Relaxed structures from a DFT study of the step HfCl4 → HfCl3* + Cl* on bare Cu(111)

They can include metastable forms, forms that only their symmetry keeps from distorting, and reference structures, such as a clean host or a free molecule. Many lattices were held, and may come from another functional. Learned potentials proposed many of the starting structures, and made any amorphous part.

A slab (4 Cl, 64 Cu and 1 Hf atoms), relaxed in r2SCAN+rVV10 with the first 32 atoms held:
69
Lattice="10.07 0 0 -5.035 8.7209 0 0 0 19" pbc="T T F"
Cu 0 1.454 4.75
Cu 2.518 1.454 4.75
Cu 5.035 1.454 4.75
Cu 7.552 1.454 4.75
Cu -1.259 3.634 4.75
Cu 1.259 3.634 4.75
Cu 3.776 3.634 4.75
Cu 6.294 3.634 4.75
Cu -2.518 5.814 4.75
Cu 0 5.814 4.75
Cu 2.518 5.814 4.75
Cu 5.035 5.814 4.75
Cu -3.776 7.994 4.75
Cu -1.259 7.994 4.75
Cu 1.259 7.994 4.75
Cu 3.776 7.994 4.75
Cu 1.259 0.727 6.806
Cu 3.776 0.727 6.806
Cu 6.294 0.727 6.806
Cu 8.811 0.727 6.806
Cu 0 2.907 6.806
Cu 2.518 2.907 6.806
Cu 5.035 2.907 6.806
Cu 7.552 2.907 6.806
Cu -1.259 5.087 6.806
Cu 1.259 5.087 6.806
Cu 3.776 5.087 6.806
Cu 6.294 5.087 6.806
Cu -2.518 7.267 6.806
Cu 0 7.267 6.806
Cu 2.518 7.267 6.806
Cu 5.035 7.267 6.806
Cu 2.485 0.019 8.847
Cu 10.036 0.019 8.841
Cu 3.747 2.198 8.844
Cu 2.481 4.361 8.796
Cu -1.288 6.556 8.849
Cu 1.217 6.57 8.794
Cu 3.763 6.566 8.796
Cu 5.013 0.012 8.864
Cu 7.515 0.029 8.879
Cu 1.227 2.207 8.855
Cu 6.27 2.201 8.861
Cu 8.775 2.201 8.859
Cu -0.038 4.369 8.879
Cu 5.016 4.378 8.878
Cu 7.524 4.37 8.861
Cu 6.254 6.555 8.859
Cu 2.479 5.837 10.714
Cu -0.011 1.46 10.848
Cu -2.554 5.87 10.85
Cu 7.513 1.427 10.917
Cu 2.476 1.475 10.884
Cu 4.966 1.461 10.851
Cu -1.258 3.684 10.917
Cu 1.243 3.672 10.93
Cu 3.709 3.664 10.871
Cu 6.21 3.679 10.914
Cu -0.021 5.856 10.873
Cu 4.965 5.855 10.934
Cu -3.818 8.022 10.883
Cu -1.307 8.019 10.884
Cu 1.22 7.986 10.932
Cu 3.742 7.996 10.877
Cl 7.514 2.932 12.734
Hf 2.513 5.855 13.183
Cl 4.709 5.747 13.948
Cl 1.338 4.006 13.969
Cl 1.499 7.793 13.977

A slab (4 Cl, 64 Cu and 1 Hf atoms), relaxed in rev-vdW-DF2 with the first 32 atoms held:
69
Lattice="10.07 0 0 -5.035 8.7209 0 0 0 19" pbc="T T F"
Cu 0 1.454 4.75
Cu 2.518 1.454 4.75
Cu 5.035 1.454 4.75
Cu 7.552 1.454 4.75
Cu -1.259 3.634 4.75
Cu 1.259 3.634 4.75
Cu 3.776 3.634 4.75
Cu 6.294 3.634 4.75
Cu -2.518 5.814 4.75
Cu 0 5.814 4.75
Cu 2.518 5.814 4.75
Cu 5.035 5.814 4.75
Cu -3.776 7.994 4.75
Cu -1.259 7.994 4.75
Cu 1.259 7.994 4.75
Cu 3.776 7.994 4.75
Cu 1.259 0.727 6.806
Cu 3.776 0.727 6.806
Cu 6.294 0.727 6.806
Cu 8.811 0.727 6.806
Cu 0 2.907 6.806
Cu 2.518 2.907 6.806
Cu 5.035 2.907 6.806
Cu 7.552 2.907 6.806
Cu -1.259 5.087 6.806
Cu 1.259 5.087 6.806
Cu 3.776 5.087 6.806
Cu 6.294 5.087 6.806
Cu -2.518 7.267 6.806
Cu 0 7.267 6.806
Cu 2.518 7.267 6.806
Cu 5.035 7.267 6.806
Cu 2.485 4.361 8.835
Cu 1.222 6.566 8.834
Cu 3.764 6.564 8.835
Cu 2.488 0.017 8.885
Cu 5.015 0.011 8.903
Cu 7.519 0.027 8.922
Cu 10.039 0.017 8.88
Cu 1.23 2.204 8.893
Cu 3.75 2.197 8.883
Cu 6.272 2.199 8.9
Cu 8.778 2.199 8.898
Cu -0.036 4.367 8.921
Cu 5.018 4.376 8.92
Cu 7.526 4.368 8.9
Cu -1.285 6.554 8.887
Cu 6.258 6.553 8.897
Cu 2.486 5.832 10.794
Cu -0.007 1.457 10.931
Cu 4.975 1.458 10.932
Cu -2.549 5.863 10.93
Cu 7.519 1.428 11
Cu 2.483 1.472 10.966
Cu -1.255 3.678 10.999
Cu 1.247 3.666 11.014
Cu 3.717 3.66 10.959
Cu 6.22 3.674 10.994
Cu -0.015 5.849 10.959
Cu 4.974 5.849 11.018
Cu -3.812 8.018 10.965
Cu -1.298 8.015 10.966
Cu 1.227 7.985 11.016
Cu 3.748 7.993 10.964
Cl 7.515 2.934 12.848
Hf 2.512 5.851 13.296
Cl 1.334 4.001 14.091
Cl 4.702 5.74 14.088
Cl 1.498 7.79 14.1

A slab (4 Cl, 64 Cu and 1 Hf atoms), relaxed in PBEsol with the first 32 atoms held:
69
Lattice="10.07 0 0 -5.035 8.7209 0 0 0 19" pbc="T T F"
Cu 0 1.454 4.75
Cu 2.518 1.454 4.75
Cu 5.035 1.454 4.75
Cu 7.552 1.454 4.75
Cu -1.259 3.634 4.75
Cu 1.259 3.634 4.75
Cu 3.776 3.634 4.75
Cu 6.294 3.634 4.75
Cu -2.518 5.814 4.75
Cu 0 5.814 4.75
Cu 2.518 5.814 4.75
Cu 5.035 5.814 4.75
Cu -3.776 7.994 4.75
Cu -1.259 7.994 4.75
Cu 1.259 7.994 4.75
Cu 3.776 7.994 4.75
Cu 1.259 0.727 6.806
Cu 3.776 0.727 6.806
Cu 6.294 0.727 6.806
Cu 8.811 0.727 6.806
Cu 0 2.907 6.806
Cu 2.518 2.907 6.806
Cu 5.035 2.907 6.806
Cu 7.552 2.907 6.806
Cu -1.259 5.087 6.806
Cu 1.259 5.087 6.806
Cu 3.776 5.087 6.806
Cu 6.294 5.087 6.806
Cu -2.518 7.267 6.806
Cu 0 7.267 6.806
Cu 2.518 7.267 6.806
Cu 5.035 7.267 6.806
Cu 2.484 0.019 8.848
Cu 10.034 0.021 8.845
Cu 3.747 2.199 8.847
Cu 2.48 4.36 8.8
Cu 1.214 6.572 8.799
Cu 3.764 6.567 8.801
Cu 5.014 0.013 8.869
Cu 7.513 0.029 8.887
Cu 1.226 2.209 8.859
Cu 6.269 2.202 8.865
Cu 8.773 2.201 8.862
Cu -0.039 4.369 8.887
Cu 5.015 4.38 8.886
Cu 7.522 4.37 8.865
Cu -1.289 6.555 8.852
Cu 6.252 6.554 8.863
Cu 2.478 5.837 10.71
Cu 7.512 1.429 10.929
Cu -0.013 1.462 10.856
Cu 2.476 1.476 10.885
Cu 4.967 1.461 10.858
Cu -1.26 3.684 10.929
Cu 3.709 3.665 10.883
Cu 6.212 3.679 10.925
Cu -2.556 5.869 10.857
Cu -0.021 5.855 10.884
Cu -3.819 8.022 10.884
Cu -1.306 8.019 10.885
Cu 3.741 7.996 10.888
Cu 1.243 3.673 10.95
Cu 4.963 5.855 10.956
Cu 1.221 7.985 10.952
Cl 7.512 2.932 12.715
Hf 2.511 5.847 13.181
Cl 1.401 3.966 13.964
Cl 4.696 5.801 13.961
Cl 1.442 7.737 13.991
